Relaxed point defects in W2TeSe3 (P63/mmc)

Each is one defect in a periodic cell, named by the atoms that it adds and removes. Nearby atoms may have rearranged, and its site needn't be the most stable one. Unless it was free, the lattice is the bulk crystal's, which may come from another functional.

One W vacancy (Se36Te12W23, charge -4, atomic moments summing to 1.7 μB), relaxed in r2SCAN+rVV10:
71
Lattice="10.0692 5.8135 0 0 11.627 0 0 0 13.54" pbc="T T T"
Te 3.372 9.696 1.547
Te 6.682 3.896 1.551
Se 1.634 6.804 1.72
Se 4.948 6.757 1.67
Se 8.292 6.774 1.687
Se 1.762 12.6 1.683
Se 5.098 12.573 1.681
Se 8.407 12.641 1.701
Se 10.067 15.528 1.701
Se 3.295 3.846 1.767
Te 10.061 9.516 1.784
Se 6.777 9.649 1.783
W 8.435 4.872 3.345
W 1.638 10.691 3.347
W 4.937 4.893 3.377
W 1.72 4.963 3.427
W 6.585 7.639 3.367
W 3.34 7.703 3.377
W 5.109 10.694 3.373
W 8.368 10.818 3.414
W 3.455 13.482 3.369
W 6.718 13.519 3.375
W 10.047 13.613 3.385
Se 1.668 1.045 4.914
Se 8.369 6.85 4.924
Se 3.33 3.825 5.018
Se 6.751 9.633 4.986
Se 10.067 15.567 5.024
Se 4.963 6.765 5.076
Se 1.652 6.855 5.069
Se 5.092 12.575 5.066
Se 8.396 12.676 5.081
Te 6.707 3.917 5.184
Te 3.355 9.719 5.189
Te 10.06 9.751 5.277
Te 0.006 7.743 8.312
Te 6.723 7.743 8.298
Te 3.356 13.555 8.299
Se 0.003 1.936 8.5
Se 1.674 4.827 8.484
Se 5.044 4.829 8.499
Se 3.361 7.747 8.501
Se 5.038 10.649 8.499
Se 8.409 10.643 8.479
Se 1.687 10.656 8.494
Se 6.716 13.565 8.5
Se 8.393 16.469 8.493
W 0.005 3.875 10.153
W 3.355 3.916 10.157
W 1.727 6.733 10.153
W 5.002 6.748 10.154
W 8.435 6.751 10.159
W 0.005 9.742 10.156
W 3.357 9.684 10.154
W 6.731 9.735 10.156
W 8.353 12.547 10.152
W 1.646 12.567 10.16
W 5.077 12.567 10.156
W 6.726 15.499 10.156
Se 0.003 1.941 11.817
Se 1.669 4.83 11.828
Se 5.044 4.832 11.811
Se 3.36 7.746 11.806
Se 5.037 10.648 11.809
Se 8.411 10.643 11.828
Se 1.689 10.652 11.819
Se 6.72 13.56 11.808
Se 8.393 16.467 11.821
Te 0.003 7.741 11.995
Te 6.718 7.747 12.012
Te 3.357 13.559 12.016

One W vacancy (Se36Te12W23, charge -3, atomic moments summing to 0.9 μB), loosely relaxed in r2SCAN+rVV10:
71
Lattice="10.0692 5.8135 0 0 11.627 0 0 0 13.54" pbc="T T T"
Te 6.678 3.885 1.549
Te 3.363 9.706 1.539
Se 8.255 6.739 1.639
Se 1.631 6.794 1.73
Se 4.943 6.755 1.661
Se 0.001 9.715 1.7
Se 1.757 12.612 1.675
Se 5.084 12.584 1.686
Se 8.406 12.649 1.7
Se 3.295 3.853 1.763
Se 6.78 9.644 1.769
Te 10.054 9.458 1.878
W 8.435 4.875 3.332
W 1.737 4.948 3.449
W 4.936 4.893 3.375
W 6.585 7.628 3.358
W 3.34 7.711 3.37
W 1.636 10.699 3.354
W 5.107 10.695 3.364
W 8.385 10.813 3.392
W 3.451 13.509 3.379
W 6.716 13.509 3.376
W 10.045 13.613 3.386
Se 1.671 1.051 4.906
Se 8.369 6.875 4.882
Se 3.348 3.835 5.04
Se 6.766 9.628 4.968
Se 10.066 15.571 5.025
Se 4.959 6.771 5.065
Se 1.656 6.861 5.067
Se 5.093 12.571 5.061
Se 8.401 12.66 5.076
Te 6.711 3.918 5.18
Te 3.361 9.72 5.188
Te 0.004 3.962 5.322
Te 0.005 7.745 8.312
Te 6.722 7.743 8.304
Te 3.356 13.553 8.301
Se 0.003 1.934 8.501
Se 1.678 4.829 8.491
Se 5.044 4.831 8.502
Se 3.361 7.749 8.5
Se 5.037 10.649 8.499
Se 8.404 10.645 8.49
Se 1.688 10.655 8.497
Se 6.716 13.565 8.5
Se 8.393 16.468 8.498
W 0.007 3.87 10.153
W 3.357 3.911 10.157
W 1.727 6.74 10.153
W 5.001 6.752 10.156
W 8.436 6.751 10.162
W 0.006 9.738 10.158
W 3.359 9.684 10.155
W 6.723 9.731 10.158
W 1.645 12.568 10.161
W 5.077 12.567 10.155
W 8.354 12.554 10.154
W 6.725 15.497 10.157
Se 0.004 1.941 11.818
Se 1.672 4.83 11.82
Se 5.043 4.832 11.81
Se 3.359 7.748 11.808
Se 5.036 10.65 11.81
Se 8.409 10.643 11.823
Se 1.689 10.651 11.818
Se 6.718 13.56 11.809
Se 8.392 16.465 11.819
Te 0.005 7.741 11.995
Te 6.715 7.747 12.01
Te 3.359 13.558 12.013

One interstitial Se atom (Se37Te12W24, charge -2), relaxed in r2SCAN+rVV10:
73
Lattice="10.0692 5.8135 0 0 11.627 0 0 0 13.54" pbc="T T T"
Te 0.003 3.839 1.66
Te 3.326 9.709 1.661
Te 6.747 15.521 1.658
Se 3.369 3.858 1.842
Se 1.656 6.787 1.847
Se 5.051 6.799 1.837
Se 6.708 9.668 1.838
Se 5.022 12.615 1.847
Se 8.413 12.596 1.841
Se 8.368 6.799 1.911
Se 0.009 9.65 1.92
Se 1.718 12.612 1.922
W 0.007 1.888 3.542
W 1.73 4.861 3.486
W 4.994 4.883 3.485
W 3.354 7.7 3.485
W 1.637 10.684 3.549
W 5.079 10.688 3.485
W 8.338 10.677 3.486
W 6.726 13.514 3.486
W 8.44 16.493 3.54
W 3.386 1.964 3.556
W 6.678 7.771 3.553
W 10.062 13.528 3.556
Se 1.699 0.98 5.196
Se 3.367 3.904 5.162
Se 1.695 6.765 5.155
Se 5.014 6.777 5.159
Se 8.376 6.792 5.188
Se 0.002 9.669 5.195
Se 6.708 9.711 5.158
Se 5.06 12.592 5.156
Se 8.372 12.575 5.162
Te 0 3.898 5.324
Te 6.696 3.868 5.323
Te 3.377 9.678 5.326
Te 0.006 7.727 8.212
Te 6.697 7.759 8.211
Te 3.379 13.571 8.213
Se 0.004 1.956 8.341
Se 1.698 10.646 8.348
Se 8.376 16.458 8.34
Se 5.014 4.846 8.38
Se 1.703 4.863 8.374
Se 3.367 7.728 8.378
Se 5.06 10.661 8.377
Se 8.379 10.673 8.381
Se 6.708 13.534 8.374
W 1.635 0.946 9.996
W 0.013 3.91 9.979
W 8.438 6.754 9.986
W 3.396 9.667 9.983
W 6.688 15.474 9.98
W 10.067 15.551 9.994
W 3.349 3.924 10.05
W 1.736 6.761 10.05
W 4.996 6.75 10.051
W 6.721 9.738 10.051
W 5.08 12.555 10.051
W 8.345 12.577 10.05
Se 8.357 4.826 11.614
Se 10.065 7.789 11.616
Se 1.706 10.64 11.625
Se 1.661 4.842 11.695
Se 5.053 4.823 11.69
Se 3.366 7.77 11.698
Se 5.024 10.639 11.699
Se 8.419 10.651 11.689
Se 6.706 13.58 11.694
Te 6.75 7.729 11.875
Te 0.002 7.786 11.877
Te 3.327 13.544 11.878
Se 0.002 11.627 13.538

One interstitial Se atom (Se37Te12W24, charge -1, atomic moments summing to 0.8 μB), loosely relaxed in r2SCAN+rVV10:
73
Lattice="10.0692 5.8135 0 0 11.627 0 0 0 13.54" pbc="T T T"
Te 0.002 3.859 1.648
Te 3.335 9.725 1.648
Te 6.733 3.909 1.653
Se 3.373 3.878 1.843
Se 1.663 6.799 1.828
Se 5.049 6.814 1.84
Se 6.705 9.686 1.842
Se 5.025 12.632 1.846
Se 8.406 12.609 1.823
Se 1.743 1.035 1.929
Se 8.338 6.842 1.929
Se 10.067 15.522 1.895
W 0.005 1.911 3.538
W 1.727 4.88 3.48
W 4.993 4.9 3.491
W 8.421 4.899 3.531
W 3.35 7.718 3.478
W 1.646 10.716 3.527
W 5.077 10.705 3.486
W 8.344 10.696 3.48
W 6.73 13.531 3.481
W 10.061 13.554 3.513
W 3.399 1.989 3.56
W 6.666 7.794 3.561
Se 1.68 6.791 5.137
Se 8.391 12.6 5.145
Se 1.701 0.999 5.188
Se 3.362 3.928 5.167
Se 5.003 6.796 5.165
Se 8.373 6.814 5.188
Se 0.003 9.691 5.16
Se 6.711 9.736 5.162
Se 5.07 12.607 5.159
Te 0.001 3.914 5.326
Te 6.699 3.882 5.326
Te 3.368 9.696 5.321
Te 0.004 7.711 8.21
Te 6.706 7.742 8.214
Te 3.375 13.556 8.21
Se 1.701 10.624 8.348
Se 8.373 16.44 8.347
Se 0.003 1.934 8.376
Se 1.684 4.839 8.391
Se 5.005 4.832 8.377
Se 3.363 7.703 8.374
Se 5.072 10.642 8.372
Se 8.394 10.648 8.399
Se 6.713 13.511 8.369
W 0.013 3.884 10.023
W 4.997 6.733 10.05
W 8.428 6.723 10.009
W 3.409 9.644 9.976
W 0 9.714 9.999
W 1.654 12.54 10.005
W 5.081 12.538 10.045
W 6.675 15.45 9.976
W 3.344 3.907 10.054
W 1.73 6.742 10.056
W 6.725 9.72 10.058
W 8.348 12.559 10.056
Se 0.007 1.916 11.641
Se 1.737 10.597 11.607
Se 8.331 16.404 11.607
Se 1.669 4.829 11.713
Se 5.049 4.807 11.69
Se 3.37 7.753 11.694
Se 5.025 10.624 11.696
Se 8.411 10.64 11.708
Se 6.701 13.561 11.693
Te 6.739 7.713 11.889
Te 0.002 7.766 11.888
Te 3.342 13.529 11.883
Se 0.002 11.627 13.538

One interstitial Te atom (Se36Te13W24, charge -2), relaxed in r2SCAN+rVV10:
73
Lattice="10.0692 5.8135 0 0 11.627 0 0 0 13.54" pbc="T T T"
Te 0.002 3.83 1.709
Te 6.755 3.899 1.707
Te 3.315 9.715 1.709
Se 3.373 3.858 1.896
Se 1.65 6.783 1.901
Se 5.05 6.804 1.89
Se 6.703 9.666 1.89
Se 5.022 12.622 1.901
Se 8.416 12.593 1.896
Se 8.356 6.806 2.007
Se 0.008 9.635 2.015
Se 1.73 12.619 2.016
W 1.732 4.859 3.539
W 4.995 4.888 3.538
W 3.349 7.699 3.536
W 5.077 10.692 3.536
W 8.334 10.674 3.539
W 6.729 13.514 3.539
W 0.008 1.89 3.621
W 3.398 1.974 3.626
W 6.662 7.781 3.621
W 1.638 10.683 3.628
W 10.059 13.511 3.626
W 8.437 16.49 3.619
Se 3.368 3.916 5.223
Se 1.7 6.758 5.212
Se 5.003 6.777 5.217
Se 6.702 9.72 5.216
Se 5.068 12.591 5.213
Se 8.362 12.568 5.224
Se 1.706 0.984 5.269
Se 8.368 6.797 5.26
Se 0.001 9.66 5.268
Te 6.686 3.863 5.384
Te 3.385 9.674 5.386
Te 10.068 9.721 5.384
Te 0.006 7.717 8.151
Te 6.689 7.765 8.151
Te 3.388 13.576 8.152
Se 0.004 1.965 8.267
Se 5.006 4.847 8.323
Se 1.712 4.871 8.312
Se 3.372 7.719 8.32
Se 1.707 10.641 8.276
Se 5.072 10.661 8.319
Se 8.375 10.68 8.324
Se 6.706 13.522 8.312
Se 8.369 16.454 8.266
W 1.638 0.948 9.917
W 0.016 3.927 9.91
W 8.436 6.755 9.907
W 3.413 9.658 9.915
W 6.676 15.465 9.91
W 10.066 15.547 9.915
W 3.346 3.925 9.997
W 4.997 6.746 10
W 1.74 6.765 9.997
W 6.725 9.74 10
W 5.079 12.551 9.998
W 8.343 12.58 9.997
Se 8.345 4.819 11.519
Se 10.066 7.803 11.521
Se 1.718 10.633 11.53
Se 1.659 4.846 11.64
Se 5.053 4.816 11.635
Se 3.371 7.772 11.646
Se 5.025 10.635 11.646
Se 8.424 10.655 11.635
Se 6.701 13.581 11.64
Te 6.76 7.723 11.826
Te 0.003 7.795 11.828
Te 3.319 13.54 11.829
Te 0.002 11.625 13.538

One interstitial Te atom (Se36Te13W24, charge -1, atomic moments summing to 0.8 μB), loosely relaxed in r2SCAN+rVV10:
73
Lattice="10.0692 5.8135 0 0 11.627 0 0 0 13.54" pbc="T T T"
Te 0.015 3.825 1.686
Te 3.321 9.716 1.687
Te 6.756 15.52 1.695
Se 3.382 3.858 1.877
Se 1.661 6.779 1.871
Se 5.05 6.799 1.861
Se 6.708 9.672 1.862
Se 5.033 12.621 1.881
Se 8.421 12.593 1.869
Se 8.373 6.798 1.992
Se 0.017 9.632 2.005
Se 1.776 12.634 2.016
W 1.735 4.86 3.514
W 5.003 4.887 3.516
W 3.355 7.701 3.509
W 5.082 10.689 3.511
W 8.348 10.673 3.508
W 6.737 13.513 3.518
W 0.029 1.895 3.597
W 3.425 1.98 3.615
W 0.003 7.692 3.594
W 6.673 7.776 3.576
W 1.656 10.683 3.608
W 8.436 16.481 3.6
Se 3.375 3.925 5.201
Se 1.709 6.76 5.188
Se 5.016 6.784 5.183
Se 8.377 6.798 5.226
Se 0.012 9.655 5.24
Se 6.714 9.712 5.179
Se 1.722 12.613 5.25
Se 5.086 12.582 5.197
Se 8.378 12.564 5.193
Te 0.006 3.905 5.356
Te 3.395 9.67 5.362
Te 6.692 15.488 5.361
Te 0 7.72 8.179
Te 6.68 7.767 8.175
Te 3.383 13.577 8.175
Se 8.353 4.825 8.286
Se 1.696 4.875 8.343
Se 4.988 4.857 8.339
Se 10.063 7.783 8.296
Se 1.698 10.64 8.31
Se 8.365 10.679 8.348
Se 6.7 13.514 8.334
Se 3.36 7.727 8.357
Se 5.058 10.654 8.353
W 1.639 0.958 9.936
W 0.002 3.933 9.942
W 8.418 6.755 9.928
W 6.649 15.459 9.92
W 10.045 15.543 9.939
W 3.337 3.926 10.018
W 4.993 6.749 10.025
W 1.727 6.766 10.028
W 3.401 9.663 9.961
W 6.72 9.737 10.027
W 5.072 12.552 10.02
W 8.339 12.578 10.021
Se 8.298 4.804 11.52
Se 10.057 7.806 11.531
Se 1.701 10.64 11.544
Se 1.653 4.845 11.667
Se 5.041 4.817 11.655
Se 3.366 7.766 11.674
Se 5.024 10.639 11.675
Se 8.413 10.66 11.665
Se 6.693 13.581 11.659
Te 3.319 1.918 11.841
Te 6.753 7.722 11.849
Te 10.06 13.613 11.849
Te 0.002 11.626 13.538

One interstitial W atom (Se36Te12W25, charge +2), relaxed in r2SCAN+rVV10:
73
Lattice="10.0692 5.8135 0 0 11.627 0 0 0 13.54" pbc="T T T"
Se 3.159 4.544 1.233
Se 5.525 12.101 1.237
Te 6.636 3.832 1.447
Te 3.322 9.696 1.558
Te 10.054 9.671 1.559
W 4.173 14.035 1.583
Se 5.037 6.846 1.702
Se 8.401 6.767 1.747
Se 8.453 12.567 1.704
Se 10.062 15.528 1.743
Se 1.813 1.051 1.824
Se 1.579 6.897 1.78
Se 6.757 9.551 1.777
W 4.828 4.906 3.273
W 6.672 13.367 3.283
W 0.004 1.895 3.421
W 1.714 4.9 3.366
W 3.341 7.714 3.395
W 6.704 7.674 3.418
W 1.627 10.691 3.431
W 5.097 10.657 3.362
W 8.338 10.67 3.402
W 9.989 13.612 3.416
W 8.41 16.481 3.378
W 3.301 1.912 3.716
Se 4.996 6.731 5.043
Se 1.621 6.808 5.035
Se 6.701 9.628 5.039
Te 6.598 3.82 5.085
Se 3.315 3.966 5.106
Se 8.369 6.732 5.062
Se 5.091 12.513 5.099
Se 8.327 12.594 5.051
Se 10.012 15.513 5.071
Se 1.525 0.89 5.211
Te 3.356 9.69 5.242
Te 10.068 9.699 5.245
Te 0.042 7.775 8.344
Te 6.759 7.766 8.343
Te 3.403 13.586 8.399
Se 0.056 1.949 8.548
Se 1.719 4.853 8.54
Se 5.077 4.855 8.543
Se 3.394 7.779 8.525
Se 5.064 10.682 8.54
Se 8.439 10.669 8.524
Se 6.748 13.587 8.54
Se 8.424 16.486 8.525
Se 1.722 10.693 8.551
W 0.037 3.884 10.187
W 3.399 3.958 10.218
W 1.764 6.778 10.181
W 5.031 6.785 10.18
W 8.48 6.768 10.187
W 3.391 9.702 10.188
W 0.033 9.763 10.189
W 6.755 9.755 10.178
W 1.678 12.593 10.232
W 5.136 12.583 10.217
W 8.395 12.585 10.179
W 6.766 15.523 10.189
Se 1.683 4.873 11.831
Se 5.102 4.884 11.838
Se 3.394 7.771 11.841
Se 5.067 10.642 11.832
Se 8.433 10.67 11.837
Se 6.785 13.593 11.839
Se 8.43 16.49 11.849
Se 0.024 1.964 11.859
Se 1.719 10.658 11.856
Te 0.041 7.771 12.014
Te 6.756 7.77 12.013
Te 3.433 13.603 12.068

One interstitial W atom (Se36Te12W25, charge +3, atomic moments summing to 0.9 μB), relaxed in r2SCAN+rVV10:
73
Lattice="10.0692 5.8135 0 0 11.627 0 0 0 13.54" pbc="T T T"
Te 10.044 9.597 1.549
Te 6.708 15.413 1.544
Se 3.341 3.767 1.744
Se 5.03 6.663 1.749
Se 8.355 6.692 1.748
Te 3.331 9.537 1.661
Se 8.401 12.503 1.742
Se 1.654 6.664 1.75
Se 6.691 9.582 1.755
Se 1.687 12.455 1.772
Se 4.998 12.465 1.781
Se 10.061 15.395 1.756
W 1.701 4.754 3.397
W 4.98 4.756 3.397
W 3.343 7.544 3.427
W 10.042 7.611 3.394
W 6.683 7.655 3.406
W 5.087 10.557 3.449
W 8.327 10.588 3.396
W 6.72 13.427 3.392
W 3.333 13.487 3.426
W 10.062 13.467 3.407
W 8.42 16.397 3.396
W 1.588 10.564 3.457
Se 3.342 3.782 5.064
Se 1.651 6.662 5.071
Se 5.032 6.66 5.073
Se 8.37 6.691 5.051
Se 6.721 9.576 5.079
Se 1.655 12.51 5.071
Se 5.029 12.511 5.06
Se 8.381 12.502 5.054
Se 10.026 15.388 5.081
Te 10.046 9.589 5.235
Te 6.702 15.402 5.236
Te 3.34 9.561 5.268
Te 3.372 2.06 8.263
Te 0.01 7.846 8.296
Te 6.734 7.846 8.296
Se 8.4 4.933 8.477
Se 1.68 4.962 8.459
Se 5.06 4.96 8.46
Se 3.37 7.841 8.469
Se 10.06 7.859 8.453
Se 1.683 10.738 8.472
Se 5.056 10.739 8.462
Se 8.411 10.745 8.48
Se 6.754 13.674 8.45
W 1.625 1.066 10.083
W 0.028 3.967 10.125
W 6.719 3.968 10.124
W 3.368 4.076 10.104
W 8.454 6.847 10.135
W 1.732 6.866 10.135
W 5.011 6.868 10.135
W 3.378 9.762 10.106
W 6.739 9.823 10.137
W 5.123 12.686 10.075
W 8.361 12.665 10.135
W 10.061 15.634 10.14
Se 0.02 2.041 11.777
Se 8.379 4.932 11.789
Se 1.682 4.958 11.783
Se 5.058 4.957 11.781
Se 3.37 7.854 11.788
Se 8.427 10.743 11.783
Se 1.711 10.785 11.75
Se 5.028 10.794 11.759
Se 6.72 13.667 11.776
Te 3.381 2.086 11.873
Te 0.004 7.835 11.987
Te 6.738 7.838 11.983
W 3.357 11.621 13.533

One interstitial W atom (Se36Te12W25, charge +1, atomic moments summing to 0.9 μB), relaxed in r2SCAN+rVV10:
73
Lattice="10.0692 5.8135 0 0 11.627 0 0 0 13.54" pbc="T T T"
Se 3.166 4.556 1.269
Se 5.537 12.099 1.268
Te 6.635 3.831 1.461
Te 3.315 9.704 1.562
Te 10.058 9.659 1.559
W 4.173 14.035 1.641
Se 5.044 6.891 1.687
Se 8.491 12.552 1.686
Se 10.066 15.53 1.749
Se 1.825 1.059 1.832
Se 8.408 6.77 1.752
Se 1.583 6.906 1.776
Se 6.772 9.553 1.771
W 4.813 4.959 3.24
W 6.708 13.323 3.248
W 0.009 1.89 3.435
W 1.678 4.917 3.364
W 8.408 4.854 3.376
W 3.345 7.725 3.394
W 6.707 7.684 3.417
W 5.099 10.625 3.359
W 1.626 10.699 3.442
W 8.357 10.669 3.399
W 9.996 13.606 3.417
W 3.278 13.515 3.746
Te 6.571 3.8 5.041
Se 5.002 6.738 5.04
Se 1.625 6.816 5.038
Se 6.711 9.632 5.041
Se 8.335 12.595 5.049
Se 3.307 3.976 5.076
Se 8.362 6.729 5.062
Se 5.102 12.498 5.079
Se 10.003 15.508 5.07
Se 1.505 0.877 5.242
Te 3.356 9.688 5.245
Te 10.065 9.699 5.253
Te 0.039 7.773 8.343
Te 6.756 7.765 8.342
Te 3.405 13.587 8.39
Se 0.054 1.95 8.545
Se 1.717 4.853 8.539
Se 5.076 4.855 8.543
Se 3.393 7.777 8.524
Se 1.722 10.691 8.548
Se 5.063 10.682 8.538
Se 8.436 10.67 8.525
Se 6.746 13.588 8.54
Se 8.421 16.485 8.524
W 0.036 3.885 10.185
W 3.397 3.955 10.216
W 1.762 6.777 10.18
W 5.03 6.783 10.181
W 8.479 6.767 10.185
W 3.391 9.701 10.186
W 0.032 9.763 10.186
W 6.753 9.754 10.178
W 1.68 12.594 10.224
W 5.132 12.584 10.215
W 8.392 12.586 10.181
W 6.763 15.522 10.19
Se 1.683 4.872 11.832
Se 5.097 4.881 11.84
Se 3.392 7.771 11.84
Se 5.065 10.643 11.833
Se 8.432 10.67 11.837
Se 6.78 13.591 11.842
Se 8.429 16.49 11.847
Se 0.026 1.963 11.854
Se 1.718 10.662 11.852
Te 0.041 7.772 12.014
Te 6.756 7.769 12.012
Te 3.429 13.6 12.068

Se in place of one W atom (Se37Te12W23, charge -2), loosely relaxed in r2SCAN+rVV10:
72
Lattice="10.0692 5.8135 0 0 11.627 0 0 0 13.54" pbc="T T T"
Se 5.382 12.392 1.366
Te 0.033 3.854 1.534
Te 6.569 3.849 1.636
Te 3.306 9.832 1.632
Se 8.314 6.76 1.727
Se 1.659 6.86 1.733
Se 4.984 6.892 1.672
Se 6.765 9.645 1.739
Se 8.455 12.573 1.731
Se 9.952 15.491 1.677
Se 1.564 0.946 1.756
Se 3.325 3.97 1.759
W 8.378 4.849 3.384
W 1.666 4.941 3.383
W 4.875 5.066 3.385
W 6.652 7.729 3.384
W 9.968 7.711 3.384
W 3.351 7.766 3.384
W 1.412 10.689 3.387
W 8.409 10.653 3.385
W 5.218 10.762 3.384
Se 4.094 13.162 3.379
W 6.72 13.347 3.384
W 10.049 13.621 3.383
Se 1.559 0.943 5.021
Se 3.325 3.969 5.008
Se 8.314 6.759 5.041
Se 1.661 6.859 5.034
Se 6.765 9.644 5.029
Se 8.456 12.573 5.036
Te 6.568 3.847 5.132
Se 4.985 6.893 5.096
Te 3.308 9.832 5.136
Se 9.95 15.488 5.092
Te 0.035 3.855 5.232
Se 5.388 12.39 5.402
Te 3.353 1.937 8.302
Te 0.002 7.748 8.316
Te 6.714 7.748 8.316
Se 0 1.939 8.494
Se 1.676 4.84 8.493
Se 5.035 4.841 8.497
Se 8.382 4.841 8.494
Se 3.352 7.758 8.494
Se 5.025 10.649 8.502
Se 1.679 10.655 8.497
Se 8.396 10.653 8.497
Se 6.713 13.575 8.503
W 1.635 0.945 10.153
W 0.006 3.871 10.152
W 3.353 3.921 10.153
W 6.714 3.88 10.155
W 1.726 6.751 10.154
W 4.986 6.758 10.155
W 8.44 6.752 10.154
W 3.352 9.684 10.155
W 6.711 9.737 10.155
W 5.076 12.569 10.153
W 8.347 12.57 10.155
W 10.063 15.554 10.155
Se 0.001 1.94 11.812
Se 1.675 4.839 11.812
Se 5.035 4.841 11.812
Se 8.382 4.841 11.816
Se 3.352 7.757 11.816
Se 1.679 10.655 11.811
Se 5.025 10.651 11.805
Se 8.398 10.651 11.809
Se 6.712 13.574 11.805
Te 3.353 1.937 12.004
Te 0.001 7.749 11.993
Te 6.714 7.748 11.993

Se in place of one W atom (Se37Te12W23, charge -6), loosely relaxed in r2SCAN+rVV10:
72
Lattice="10.0692 5.8135 0 0 11.627 0 0 0 13.54" pbc="T T T"
Te 3.336 9.651 1.52
Te 9.92 9.816 1.481
Te 6.634 3.891 1.553
Se 1.769 12.426 1.636
Se 3.265 3.832 1.742
Se 4.943 6.747 1.692
Se 1.606 6.813 1.73
Se 8.252 6.759 1.73
Se 5.021 12.573 1.711
Se 8.33 12.66 1.682
Se 9.999 15.503 1.728
Se 6.657 9.64 1.757
Se 0.657 2.307 3.387
W 8.365 4.839 3.385
W 1.625 4.924 3.385
W 4.896 4.878 3.386
W 3.316 7.692 3.383
W 6.562 7.69 3.384
W 1.625 10.561 3.385
W 5.03 10.659 3.385
W 8.226 10.811 3.386
W 3.362 13.467 3.387
W 6.663 13.515 3.385
W 9.984 13.584 3.386
Se 3.267 3.829 5.03
Se 1.609 6.812 5.04
Se 8.256 6.762 5.035
Se 6.657 9.638 5.015
Se 10.001 15.502 5.044
Se 4.945 6.747 5.078
Se 1.775 12.423 5.134
Se 5.023 12.572 5.06
Se 8.331 12.659 5.09
Te 6.635 3.889 5.217
Te 3.335 9.647 5.248
Te 9.922 9.815 5.289
Se 1.724 4.84 8.279
Se 5.078 10.655 8.273
Se 8.434 16.463 8.282
Te 0.071 7.762 8.408
Te 6.782 7.759 8.396
Te 3.427 13.577 8.406
Se 0.001 1.973 8.521
Se 3.362 7.785 8.519
Se 6.72 13.601 8.516
Se 5.097 4.822 8.553
Se 1.74 10.629 8.56
Se 8.449 10.623 8.564
W 1.623 0.961 10.156
W 0.259 3.952 10.155
W 3.226 4.066 10.155
W 1.819 6.536 10.153
W 8.525 6.538 10.155
W 4.988 6.777 10.155
W 3.616 9.764 10.153
W 6.558 9.865 10.153
W 5.18 12.353 10.15
W 8.337 12.588 10.155
W 6.958 15.582 10.154
W 9.929 15.684 10.158
Se 8.45 10.621 11.744
Se 0.002 1.97 11.791
Se 5.099 4.822 11.755
Se 3.362 7.783 11.789
Se 1.745 10.629 11.751
Se 6.719 13.599 11.791
Te 0.071 7.757 11.903
Te 6.782 7.759 11.911
Te 3.43 13.573 11.899
Se 1.729 4.837 12.03
Se 5.083 10.654 12.032
Se 8.436 16.459 12.03

Se in place of one W atom (Se37Te12W23, charge -1, atomic moments summing to 0.9 μB), loosely relaxed in r2SCAN+rVV10:
72
Lattice="10.0692 5.8135 0 0 11.627 0 0 0 13.54" pbc="T T T"
Se 5.368 12.401 1.377
Te 0.064 3.837 1.574
Te 6.583 3.842 1.616
Te 3.32 9.815 1.615
Se 1.552 0.916 1.745
Se 3.338 4.011 1.745
Se 8.293 6.751 1.716
Se 1.655 6.884 1.716
Se 4.99 6.891 1.682
Se 6.765 9.659 1.727
Se 8.441 12.563 1.724
Se 9.953 15.485 1.685
W 8.371 4.846 3.384
W 1.718 5.005 3.384
W 4.922 5.054 3.386
W 9.952 7.634 3.383
W 3.346 7.766 3.384
W 6.655 7.752 3.384
W 1.442 10.651 3.386
W 8.398 10.655 3.384
W 5.208 10.758 3.384
Se 4.068 13.157 3.383
W 6.714 13.359 3.384
W 10.035 13.608 3.383
Se 1.55 0.914 5.026
Se 3.338 4.013 5.026
Se 6.765 9.658 5.041
Se 8.442 12.564 5.043
Se 8.295 6.75 5.052
Se 1.656 6.883 5.052
Se 4.991 6.892 5.087
Se 9.952 15.483 5.084
Te 0.064 3.837 5.194
Te 6.583 3.841 5.153
Te 3.32 9.816 5.153
Se 5.373 12.398 5.393
Te 3.351 1.939 8.306
Te -0.001 7.751 8.318
Te 6.712 7.75 8.318
Se 1.673 4.842 8.495
Se 5.034 4.843 8.498
Se 8.381 4.843 8.494
Se 3.351 7.759 8.495
Se 10.067 7.755 8.495
Se 1.677 10.656 8.498
Se 5.023 10.652 8.503
Se 8.397 10.653 8.497
Se 6.711 13.575 8.504
W 1.633 0.946 10.154
W 0.005 3.872 10.153
W 3.351 3.924 10.154
W 6.713 3.881 10.155
W 1.725 6.754 10.153
W 4.984 6.76 10.155
W 8.437 6.754 10.154
W 3.351 9.685 10.154
W 6.711 9.74 10.154
W 5.074 12.571 10.153
W 8.345 12.569 10.154
W 10.061 15.556 10.155
Se 1.673 4.842 11.811
Se 5.035 4.843 11.81
Se 8.38 4.844 11.815
Se 3.351 7.759 11.814
Se 10.067 7.755 11.811
Se 1.678 10.656 11.81
Se 5.024 10.653 11.803
Se 8.398 10.652 11.81
Se 6.71 13.574 11.803
Te 3.351 1.939 12.003
Te 6.712 7.751 11.991
Te 10.068 13.564 11.991
